Relaxed surfaces of Ru2Si3 (Pbcn)

Miller indices refer to the conventional cell with roughly a = 11.1 Å, b = 9.0 Å, c = 5.5 Å. A slab's termination, or an adsorbate's site, needn't be the most stable one. Unless it was free, the lattice is the bulk crystal's, which may come from another functional.

A (110) slab (32 Ru and 48 Si atoms), relaxed in r2SCAN+rVV10 with the first 32 atoms held:
80
Lattice="5.5259 0 0 0 14.2179 0 0 0 28.169" pbc="T T F"
Ru 4.144 2.38 11.841
Ru 4.144 9.489 11.841
Ru 1.454 6.049 11.907
Ru 1.309 13.158 11.907
Si 3.339 4.528 12.167
Si 4.95 11.636 12.167
Si 2.187 1.087 12.573
Si 0.576 8.196 12.573
Ru 4.217 6.674 12.833
Ru 4.072 13.783 12.833
Ru 1.381 3.234 12.898
Ru 1.381 10.343 12.898
Si 0.315 5.091 13.898
Si 2.448 12.2 13.898
Si 4.95 2.247 14.009
Si 3.339 9.356 14.009
Si 2.284 6.804 14.16
Si 0.479 13.913 14.16
Si 2.448 3.822 14.923
Si 0.315 10.93 14.923
Si 3.242 0.403 15.037
Si 5.047 7.512 15.037
Ru 1.309 1.673 15.442
Ru 1.454 8.782 15.442
Ru 4.144 5.389 15.566
Ru 4.144 12.498 15.566
Ru 1.381 5.84 16.124
Ru 1.381 12.949 16.124
Ru 4.072 2.447 16.248
Ru 4.217 9.556 16.248
Si 0.479 3.717 16.653
Si 2.284 10.826 16.653
Si 2.855 1.524 7.429
Si 5.434 8.633 7.429
Si 0.386 5.342 8.108
Si 2.377 12.451 8.108
Si 5.205 1.853 8.384
Si 3.084 8.962 8.384
Ru 1.52 3.216 8.575
Ru 1.243 10.325 8.575
Ru 4.128 6.88 8.673
Ru 4.161 13.989 8.673
Ru 1.419 0.252 9.159
Ru 1.344 7.361 9.159
Ru 4.314 3.978 9.321
Ru 3.975 11.087 9.321
Si 2.381 5.273 9.55
Si 0.382 12.382 9.55
Si 3.054 1.848 9.867
Si 5.235 8.957 9.867
Si 5.052 5.957 10.583
Si 3.237 13.066 10.583
Si 0.619 3.543 10.741
Si 2.144 10.651 10.741
Si 5.282 0.556 10.866
Si 3.007 7.665 10.866
Si 5.203 0.321 16.769
Si 3.086 7.43 16.769
Si 3.279 4.397 17.525
Si 5.01 11.506 17.525
Si 2.192 1.973 17.708
Si 5.193 6.116 17.745
Si 0.571 9.082 17.708
Si 3.096 13.225 17.745
Ru 4.137 0.882 18.824
Ru 1.349 4.462 18.817
Ru 4.152 7.991 18.824
Ru 1.414 11.571 18.817
Si 5.028 3.015 19.142
Si 3.261 10.124 19.142
Si 2.303 6.623 19.284
Si 0.46 13.731 19.284
Ru 4.093 5.125 19.67
Ru 4.195 12.234 19.67
Ru 1.37 1.636 19.796
Ru 1.393 8.745 19.796
Si 0.112 6.77 20.332
Si 2.651 13.879 20.332
Si 2.86 3.287 20.431
Si 5.429 10.395 20.431

A (021) slab (48 Ru and 72 Si atoms), relaxed in r2SCAN+rVV10:
120
Lattice="11.0599 0 0 0 14.2116 0 0 0 24.6318" pbc="T T F"
Si 4.362 5.432 7.253
Si 1.168 12.538 7.253
Si 6.725 1.487 7.927
Si 9.865 8.593 7.927
Si 0.989 1.358 8.019
Si 4.541 8.464 8.019
Si 7.33 4.922 8.119
Si 9.26 12.028 8.119
Si 1.619 4.907 8.168
Si 3.911 12.012 8.168
Ru 5.439 3.598 8.328
Ru 0.09 10.704 8.328
Si 4.447 1.423 8.449
Si 1.082 8.529 8.449
Ru 10.975 3.433 8.548
Ru 2.84 6.909 8.462
Ru 5.615 10.539 8.548
Ru 2.69 14.015 8.462
Ru 8.224 7.013 8.623
Ru 8.366 14.119 8.623
Ru 0.02 6.5 9.071
Ru 5.509 13.606 9.071
Ru 2.702 2.722 9.285
Ru 2.828 9.827 9.285
Si 10.067 1.4 9.386
Ru 8.15 2.801 9.377
Ru 5.487 6.318 9.371
Si 6.522 8.506 9.386
Ru 8.44 9.907 9.377
Ru 0.043 13.423 9.371
Si 3.662 4.853 9.644
Si 9.351 4.945 9.629
Si 1.868 11.959 9.644
Si 7.238 12.051 9.629
Si 7.145 0.842 10.414
Si 9.445 7.948 10.414
Si 1.981 0.719 10.49
Si 6.307 3.97 10.457
Si 3.549 7.825 10.49
Si 10.283 11.076 10.457
Si 0.749 3.051 10.666
Si 4.781 10.157 10.666
Si 1.496 6.125 10.839
Si 7.396 6.319 10.769
Si 4.034 13.231 10.839
Si 9.194 13.425 10.769
Si 4.036 2.262 11.237
Si 1.494 9.368 11.237
Si 9.076 2.169 11.588
Si 7.514 9.275 11.588
Ru 11.042 0.842 11.74
Ru 5.548 7.948 11.74
Ru 2.72 4.216 11.843
Ru 2.81 11.322 11.843
Ru 8.314 4.348 11.919
Si 4.705 5.729 11.887
Ru 8.276 11.454 11.919
Si 0.825 12.835 11.887
Ru 5.523 0.626 11.987
Ru 0.007 7.732 11.987
Ru 5.537 3.671 12.645
Ru 11.053 10.777 12.645
Si 10.235 5.674 12.745
Ru 2.784 7.055 12.713
Si 6.355 12.78 12.745
Ru 2.746 14.161 12.713
Ru 8.34 0.081 12.789
Ru 8.25 7.187 12.789
Ru 0.018 3.455 12.892
Ru 5.512 10.561 12.892
Si 1.984 2.129 13.044
Si 3.546 9.234 13.044
Si 7.024 2.035 13.395
Si 9.566 9.141 13.395
Si 7.026 5.278 13.793
Si 9.564 12.384 13.793
Si 1.866 5.084 13.863
Si 3.664 12.19 13.863
Si 10.311 1.246 13.965
Si 6.279 8.352 13.965
Si 9.079 3.578 14.141
Si 7.511 10.684 14.141
Si 4.753 0.327 14.174
Si 3.915 3.455 14.218
Si 0.777 7.433 14.174
Si 1.615 10.561 14.218
Si 3.821 6.458 15.002
Si 9.192 6.55 14.987
Si 1.708 13.564 15.002
Si 7.398 13.656 14.987
Si 0.992 2.897 15.246
Si 4.537 10.003 15.246
Ru 2.91 1.496 15.255
Ru 8.358 1.576 15.347
Ru 11.017 5.085 15.261
Ru 2.62 8.602 15.255
Ru 8.232 8.681 15.347
Ru 5.573 12.191 15.261
Ru 5.55 4.903 15.561
Ru 11.039 12.009 15.561
Ru 2.694 4.39 16.009
Ru 2.836 11.496 16.009
Ru 0.085 0.864 16.083
Ru 5.445 7.97 16.083
Si 6.612 2.874 16.182
Ru 8.37 4.494 16.169
Si 9.977 9.98 16.182
Ru 8.22 11.6 16.169
Ru 5.62 0.699 16.304
Ru 10.969 7.805 16.304
Si 1.8 6.481 16.513
Si 7.149 6.496 16.464
Si 3.73 13.587 16.513
Si 9.441 13.602 16.464
Si 10.071 2.939 16.613
Si 6.519 10.045 16.613
Si 4.335 2.811 16.705
Si 1.195 9.916 16.705
Si 9.892 5.971 17.378
Si 6.698 13.077 17.378

A (111) slab (48 Ru and 72 Si atoms), relaxed in r2SCAN+rVV10 with the first 42 atoms held:
120
Lattice="10.5054 0 0 2.9067 12.017 0 0 0 27.1402" pbc="T T F"
Si 8.386 4.826 11.279
Si 7.932 9.028 11.535
Si 7.794 2.27 11.977
Si 12.324 8.275 11.985
Ru 3.644 3.559 12.144
Si 11.477 5.041 12.099
Si 5.762 11.701 12.228
Ru 0.422 0.533 12.315
Ru 7.128 6.542 12.315
Ru 10.274 9.519 12.258
Si 11.678 11.541 12.605
Ru 9.844 3.33 12.683
Si 3.638 10.235 12.692
Ru 6.557 0.32 12.818
Si 1.68 2.469 12.831
Ru 2.758 6.328 12.818
Ru 5.968 9.29 12.797
Si 5.975 4.139 12.897
Si 9.561 7.194 12.866
Si 4.771 1.73 13.246
Si 4.972 7.034 13.243
Si 8.44 4.983 13.897
Si 8.641 10.287 13.894
Si 7.437 7.878 14.243
Ru 7.444 2.727 14.344
Si 3.851 4.823 14.275
Ru 10.654 5.689 14.323
Si 11.732 9.548 14.309
Ru 6.855 11.697 14.323
Si 9.774 1.782 14.448
Si 1.734 0.476 14.535
Ru 3.568 8.687 14.458
Ru 6.284 5.475 14.825
Ru 12.99 11.484 14.825
Si 7.65 0.316 14.913
Ru 3.138 2.498 14.883
Si 1.935 6.976 15.041
Ru 9.768 8.458 14.996
Si 1.088 3.742 15.156
Si 5.618 9.747 15.163
Si 5.48 2.989 15.605
Si 5.026 7.191 15.861
Si 10.965 10.606 7.297
Si 0.848 3.472 7.864
Si 4.91 10.322 7.939
Si 5.561 1.464 8.009
Ru 6.603 5.545 7.99
Si 4.275 6.517 7.991
Ru 10.062 8.404 8.009
Ru 3.339 2.351 8.096
Ru 13.2 11.249 8.052
Si 6.645 11.977 8.188
Si 1.229 1.127 8.355
Si 8.995 6.073 8.424
Ru 9.535 2.069 8.519
Si 4.7 4.225 8.469
Ru 2.378 5.138 8.459
Ru 8.979 11.132 8.525
Ru 5.665 8.222 8.578
Si 12.423 9.012 8.554
Si 7.88 8.917 8.814
Si 7.902 3.722 8.996
Si 11.316 6.774 9.392
Si 11.407 11.987 9.397
Ru 6.903 1.558 9.933
Si 10.32 9.645 9.946
Ru 10.354 4.553 9.974
Si 6.858 6.705 9.959
Ru 3.028 7.513 9.965
Ru 6.454 10.557 10.143
Si 4.101 11.377 10.101
Si 4.654 2.315 10.248
Si 2.18 3.648 10.191
Ru 2.474 1.315 10.534
Ru 9.181 7.307 10.495
Si 10.543 2.154 10.579
Ru 6.069 4.323 10.566
Si 4.81 8.809 10.708
Ru 12.645 10.266 10.694
Si 4.005 5.572 10.805
Si 8.524 11.622 10.809
Si 4.888 0.395 16.331
Si 9.407 6.445 16.335
Ru 0.767 1.751 16.446
Si 8.602 3.208 16.433
Ru 4.232 4.71 16.645
Ru 7.343 7.694 16.574
Si 2.869 9.863 16.561
Ru 10.938 10.702 16.606
Si 11.232 8.369 16.949
Si 8.758 9.702 16.892
Si 9.311 0.64 17.039
Ru 6.958 1.46 16.997
Si 3.092 2.372 17.194
Ru 10.384 4.504 17.175
Si 6.554 5.312 17.181
Ru 3.058 7.464 17.167
Ru 6.509 10.459 17.207
Si 2.005 0.03 17.744
Si 2.096 5.243 17.748
Si 5.51 8.295 18.144
Si 5.532 3.1 18.326
Ru 4.433 0.885 18.615
Si 0.989 3.005 18.586
Ru 7.747 3.795 18.563
Ru 3.877 9.948 18.621
Si 4.417 5.944 18.716
Ru 11.034 6.879 18.681
Si 8.712 7.792 18.672
Si 12.183 10.89 18.785
Si 6.767 0.04 18.952
Ru 10.073 9.666 19.045
Ru 0.212 0.768 19.088
Ru 3.35 3.613 19.131
Si 9.137 5.5 19.149
Si 7.851 10.553 19.132
Si 8.502 1.695 19.201
Ru 6.809 6.472 19.15
Si 12.564 8.545 19.276
Si 2.447 1.411 19.844

A (201) slab (48 Ru and 72 Si atoms), relaxed in r2SCAN+rVV10:
120
Lattice="8.9346 0 0 0 15.6353 0 0 0 26.573" pbc="T T F"
Si 7.014 10.802 7.882
Si 3.914 11.401 8.175
Si 8.484 13.96 8.164
Si 3.965 14.056 8.215
Si 1.618 15.386 8.198
Si 6.26 2.176 8.252
Ru 1.805 12.917 8.33
Ru 6.206 4.615 8.448
Ru 3.833 8.936 8.419
Si 6.141 15.305 8.37
Ru 8.302 0.79 8.489
Ru 4.04 0.93 8.485
Ru 6.093 12.853 8.48
Si 4 3.619 8.578
Ru 1.778 4.716 8.603
Ru 8.281 8.969 8.56
Si 0.795 2.561 9.017
Si 7.21 6.847 8.985
Si 0.519 11.069 9.107
Si 2.977 6.706 9.156
Si 8.449 4.734 9.446
Si 1.724 8.826 9.553
Si 5.858 9.037 9.609
Ru 5.12 6.807 10.231
Si 2.669 0.33 10.343
Ru 0.44 6.84 10.273
Ru 2.766 10.908 10.306
Si 5.045 11.877 10.339
Si 7.468 13.379 10.302
Ru 2.796 2.769 10.433
Ru 7.309 10.887 10.358
Ru 0.641 14.612 10.4
Ru 4.882 14.682 10.423
Si 5.048 1.71 10.474
Ru 7.304 2.863 10.455
Si 2.669 13.325 10.5
Si 5.471 4.44 10.662
Si 8.003 0.611 10.869
Si 1.823 4.988 10.969
Si 8.364 8.871 11.053
Si 0.568 2.797 11.614
Si 7.079 6.635 11.605
Si 0.781 11.07 11.701
Si 3.598 7.338 11.887
Ru 1.69 8.814 12.109
Si 3.953 9.982 12.07
Ru 6.138 8.861 12.182
Ru 3.801 4.867 12.262
Ru 8.581 4.88 12.28
Ru 6.139 0.895 12.404
Ru 8.243 12.73 12.416
Ru 4.125 12.751 12.354
Si 6.238 14.046 12.355
Ru 1.683 0.931 12.484
Si 6.317 11.364 12.53
Si 3.918 15.4 12.492
Si 3.577 2.448 12.683
Si 0.992 14.268 12.824
Si 7.087 3.106 12.951
Si 0.569 6.949 12.973
Si 8.365 0.863 13.6
Si 1.848 4.706 13.622
Si 7.942 9.18 13.749
Si 5.358 5.364 13.89
Si 2.618 12.083 14.043
Ru 7.252 6.881 14.089
Si 5.016 8.047 14.081
Ru 2.796 6.917 14.169
Si 2.697 9.402 14.218
Ru 0.692 10.717 14.157
Ru 4.81 10.697 14.219
Ru 0.354 2.932 14.293
Ru 5.134 2.945 14.311
Ru 2.797 14.586 14.391
Si 4.982 13.465 14.503
Ru 7.245 14.634 14.464
Si 5.336 0.474 14.686
Si 8.154 12.377 14.872
Si 1.856 1.177 14.968
Si 8.367 5.015 14.959
Si 0.57 14.576 15.52
Si 7.112 2.824 15.604
Si 0.932 7.201 15.704
Si 3.463 3.372 15.911
Ru 1.631 4.949 16.118
Ru 6.139 5.043 16.14
Si 3.886 6.102 16.099
Ru 4.052 8.766 16.15
Si 6.265 10.122 16.072
Si 6.266 7.482 16.23
Ru 8.294 8.835 16.173
Si 3.89 11.571 16.234
Ru 1.626 12.56 16.215
Ru 3.815 1.005 16.341
Ru 8.495 0.971 16.3
Si 1.467 10.069 16.271
Ru 6.169 12.54 16.267
Si 3.077 14.41 16.964
Si 7.211 14.622 17.02
Si 0.486 3.078 17.127
Si 5.958 1.106 17.417
Si 8.416 12.378 17.466
Si 1.724 0.965 17.588
Si 8.14 5.251 17.556
Ru 7.157 3.095 17.97
Si 4.934 4.193 17.995
Ru 0.653 14.479 18.013
Ru 2.729 3.196 18.125
Ru 4.894 6.882 18.088
Ru 0.633 7.022 18.084
Ru 2.841 10.594 18.093
Si 2.793 8.143 18.203
Ru 7.129 10.53 18.243
Ru 5.102 14.511 18.154
Si 2.675 5.636 18.321
Si 7.316 8.061 18.375
Si 4.97 9.391 18.358
Si 0.451 9.487 18.409
Si 5.021 12.046 18.398
Si 1.92 12.645 18.69

A (021) slab (48 Ru and 72 Si atoms), relaxed in r2SCAN+rVV10 with the first 52 atoms held:
120
Lattice="11.0599 0 0 0 14.2116 0 0 0 25.0525" pbc="T T F"
Si 9.594 3.836 10.433
Si 6.996 10.942 10.433
Si 3.546 3.535 10.652
Si 10.244 6.852 10.684
Si 1.984 10.641 10.652
Si 6.346 13.958 10.684
Si 7.514 2.082 10.926
Si 4.714 5.871 10.894
Si 9.076 9.187 10.926
Si 0.816 12.977 10.894
Si 1.466 1.781 11.145
Si 4.064 8.886 11.145
Si 1.466 5.09 11.447
Si 4.064 12.195 11.447
Si 7.514 4.939 11.787
Si 9.076 12.044 11.787
Ru 5.53 3.657 11.937
Ru 0 10.763 11.937
Si 4.714 1.404 12.025
Ru 2.813 7.029 12.045
Si 0.816 8.51 12.025
Ru 2.717 14.135 12.045
Ru 8.343 0.037 12.136
Ru 8.247 7.142 12.136
Ru 0 3.456 12.186
Ru 5.53 10.562 12.186
Ru 2.813 2.772 12.916
Ru 0 6.458 12.867
Ru 2.717 9.878 12.916
Ru 5.53 13.564 12.867
Si 10.244 1.404 13.028
Ru 8.247 2.885 13.008
Si 6.346 8.51 13.028
Ru 8.343 9.991 13.008
Ru 5.53 6.257 13.116
Ru 0 13.363 13.116
Si 3.546 4.976 13.266
Si 1.984 12.081 13.266
Si 9.594 4.825 13.606
Si 6.996 11.93 13.606
Si 6.996 1.028 13.908
Si 9.594 8.134 13.908
Si 1.984 0.727 14.126
Si 3.546 7.833 14.126
Si 6.346 4.043 14.158
Si 10.244 11.149 14.158
Si 0.816 3.062 14.368
Si 7.514 6.379 14.4
Si 4.714 10.168 14.368
Si 9.076 13.485 14.4
Si 1.466 6.078 14.619
Si 4.064 13.184 14.619
Si 9.526 0.752 7.646
Si 7.063 7.858 7.646
Si 9.766 4.443 7.899
Si 6.824 11.549 7.899
Si 7.193 0.696 8.238
Si 4.507 4.153 8.209
Si 9.397 7.801 8.238
Si 1.023 11.259 8.209
Si 1.708 0.578 8.46
Si 3.822 7.684 8.46
Ru 0.058 6.351 8.61
Ru 5.472 13.457 8.61
Ru 2.776 2.661 8.685
Ru 5.596 6.257 8.717
Ru 2.754 9.766 8.685
Ru 10.994 13.363 8.717
Ru 8.376 2.703 8.778
Si 0.99 4.201 8.752
Ru 8.214 9.809 8.778
Si 4.54 11.307 8.752
Ru 0.044 2.125 9.312
Ru 5.486 9.231 9.312
Ru 2.8 5.538 9.466
Ru 2.73 12.644 9.466
Ru 5.583 2.017 9.576
Si 6.532 4.22 9.568
Ru 8.399 5.675 9.557
Ru 11.007 9.122 9.576
Si 10.058 11.325 9.568
Ru 8.191 12.781 9.557
Si 3.732 0.601 9.72
Si 1.798 7.707 9.72
Si 9.483 0.606 10.109
Si 7.107 7.712 10.109
Si 3.953 2.202 14.944
Si 1.577 9.308 14.944
Si 9.262 2.208 15.333
Si 7.328 9.314 15.333
Ru 0.053 0.792 15.477
Ru 2.661 4.239 15.495
Si 4.528 5.695 15.484
Ru 5.477 7.898 15.477
Ru 2.869 11.345 15.495
Si 1.002 12.801 15.484
Ru 8.259 4.376 15.587
Ru 8.33 11.482 15.587
Ru 5.574 0.683 15.741
Ru 11.016 7.789 15.741
Ru 2.846 0.105 16.274
Ru 5.464 3.658 16.336
Si 10.07 5.713 16.3
Ru 2.684 7.211 16.274
Ru 0.066 10.763 16.336
Si 6.52 12.819 16.3
Ru 8.306 0.148 16.368
Ru 11.002 3.563 16.442
Ru 8.284 7.254 16.368
Ru 5.588 10.669 16.442
Si 7.238 2.23 16.593
Si 9.352 9.336 16.593
Si 1.663 2.113 16.815
Si 6.553 5.761 16.843
Si 3.867 9.219 16.815
Si 10.036 12.867 16.843
Si 1.294 5.471 17.154
Si 4.236 12.577 17.154
Si 3.996 2.056 17.406
Si 1.533 9.162 17.406

A (100) slab (32 Ru and 48 Si atoms), relaxed in r2SCAN+rVV10 with the first 28 atoms held:
80
Lattice="8.9346 0 0 0 11.0518 0 0 0 25.4799" pbc="T T F"
Ru 3.788 1.381 11.274
Ru 8.576 1.381 11.274
Ru 0.359 4.144 11.274
Ru 5.146 4.144 11.274
Ru 3.788 6.907 11.274
Ru 8.576 6.907 11.274
Ru 0.359 9.67 11.274
Ru 5.146 9.67 11.274
Si 1.844 0.315 12.09
Si 7.091 3.078 12.09
Si 1.844 5.841 12.09
Si 7.091 8.604 12.09
Si 5.39 0.576 12.74
Si 3.544 3.339 12.74
Si 5.39 6.102 12.74
Si 3.544 8.865 12.74
Si 0.563 2.284 13.258
Si 8.371 5.047 13.258
Si 0.563 7.81 13.258
Si 8.371 10.573 13.258
Ru 7.258 1.454 13.991
Ru 1.677 4.217 13.991
Ru 7.258 6.98 13.991
Ru 1.677 9.743 13.991
Ru 2.79 1.454 14.087
Ru 6.144 4.217 14.087
Ru 2.79 6.98 14.087
Ru 6.144 9.743 14.087
Si 0.531 1.949 7.512
Si 8.35 4.746 7.527
Si 5.032 0.563 7.991
Si 3.964 8.753 7.982
Si 3.949 3.297 8.2
Si 4.941 5.922 8.188
Ru 2.722 1.311 8.461
Ru 6.24 4.03 8.487
Ru 2.818 6.771 8.542
Ru 6.131 9.554 8.516
Ru 7.3 1.226 8.601
Ru 1.561 3.997 8.566
Ru 7.211 6.742 8.599
Ru 1.785 9.483 8.644
Si 0.585 6.202 9.121
Si 8.399 8.778 9.096
Si 0.526 0.27 9.273
Si 8.33 3.156 9.38
Si 3.455 10.519 9.837
Si 5.53 7.741 9.914
Si 5.673 2.165 10.001
Si 3.166 4.921 10.083
Si 1.774 2.347 10.409
Si 7.13 5.193 10.432
Si 1.826 7.964 10.426
Si 7.148 10.652 10.4
Si 5.009 2.307 14.772
Si 3.917 10.553 14.8
Si 3.935 5.099 14.857
Si 5.06 7.741 14.879
Si 8.263 8.887 15.116
Si 0.729 6.129 15.16
Si 8.224 3.17 15.323
Si 1.473 0.721 15.911
Si 6.28 0.316 16.02
Si 2.622 8.603 15.998
Si 2.512 3.082 16.077
Si 6.96 5.177 16.287
Ru 4.049 1.281 16.659
Ru 4.825 3.998 16.688
Ru 4.9 9.532 16.713
Ru 8.222 1.299 16.788
Ru 0.607 4.431 16.774
Ru 3.881 6.794 16.762
Ru 8.255 7.129 16.802
Ru 0.703 9.767 16.816
Si 6.288 2.396 17.421
Si 5.994 7.426 17.384
Si 7.333 9.481 17.367
Si 1.537 6.849 17.504
Si 2.862 10.468 17.577
Si 2.845 4.865 17.675

A (100) slab (32 Ru and 48 Si atoms), relaxed in r2SCAN+rVV10 with the first 28 atoms held:
80
Lattice="8.9346 0 0 0 11.0518 0 0 0 25.4799" pbc="T T F"
Ru 3.788 1.381 11.274
Ru 8.576 1.381 11.274
Ru 0.359 4.144 11.274
Ru 5.146 4.144 11.274
Ru 3.788 6.907 11.274
Ru 8.576 6.907 11.274
Ru 0.359 9.67 11.274
Ru 5.146 9.67 11.274
Si 1.844 0.315 12.09
Si 7.091 3.078 12.09
Si 1.844 5.841 12.09
Si 7.091 8.604 12.09
Si 5.39 0.576 12.74
Si 3.544 3.339 12.74
Si 5.39 6.102 12.74
Si 3.544 8.865 12.74
Si 0.563 2.284 13.258
Si 8.371 5.047 13.258
Si 0.563 7.81 13.258
Si 8.371 10.573 13.258
Ru 7.258 1.454 13.991
Ru 1.677 4.217 13.991
Ru 7.258 6.98 13.991
Ru 1.677 9.743 13.991
Ru 2.79 1.454 14.087
Ru 6.144 4.217 14.087
Ru 2.79 6.98 14.087
Ru 6.144 9.743 14.087
Si 0.535 1.956 7.519
Si 8.354 4.787 7.548
Si 3.941 8.81 7.874
Si 5.037 0.579 8.035
Si 4.961 5.897 8.098
Si 3.964 3.286 8.28
Ru 2.718 1.321 8.471
Ru 6.247 4.024 8.491
Ru 6.129 9.566 8.505
Ru 7.306 1.239 8.606
Ru 1.563 4.011 8.564
Ru 7.209 6.747 8.59
Ru 2.886 6.802 8.556
Ru 1.775 9.484 8.646
Si 0.612 6.244 9.103
Si 8.39 8.769 9.114
Si 0.519 0.266 9.267
Si 8.339 3.171 9.378
Si 5.34 7.751 9.748
Si 3.446 10.506 9.844
Si 5.713 2.156 10.045
Si 3.161 4.936 10.09
Si 1.77 2.347 10.418
Si 7.116 5.222 10.427
Si 1.832 7.974 10.441
Si 7.146 10.641 10.401
Si 5.006 2.308 14.772
Si 3.916 10.552 14.795
Si 3.935 5.1 14.858
Si 5.06 7.743 14.876
Si 8.261 8.887 15.122
Si 0.724 6.13 15.156
Si 8.221 3.17 15.324
Si 1.481 0.716 15.919
Si 6.273 0.321 16.01
Si 2.631 8.609 15.993
Si 2.51 3.081 16.074
Si 6.955 5.179 16.29
Ru 4.046 1.283 16.661
Ru 4.825 3.999 16.689
Ru 4.9 9.536 16.709
Ru 8.22 1.291 16.788
Ru 0.607 4.431 16.772
Ru 3.884 6.794 16.762
Ru 8.253 7.122 16.802
Ru 0.71 9.76 16.821
Si 6.291 2.397 17.424
Si 6 7.444 17.374
Si 7.332 9.515 17.364
Si 1.538 6.865 17.496
Si 2.869 10.46 17.588
Si 2.841 4.869 17.662
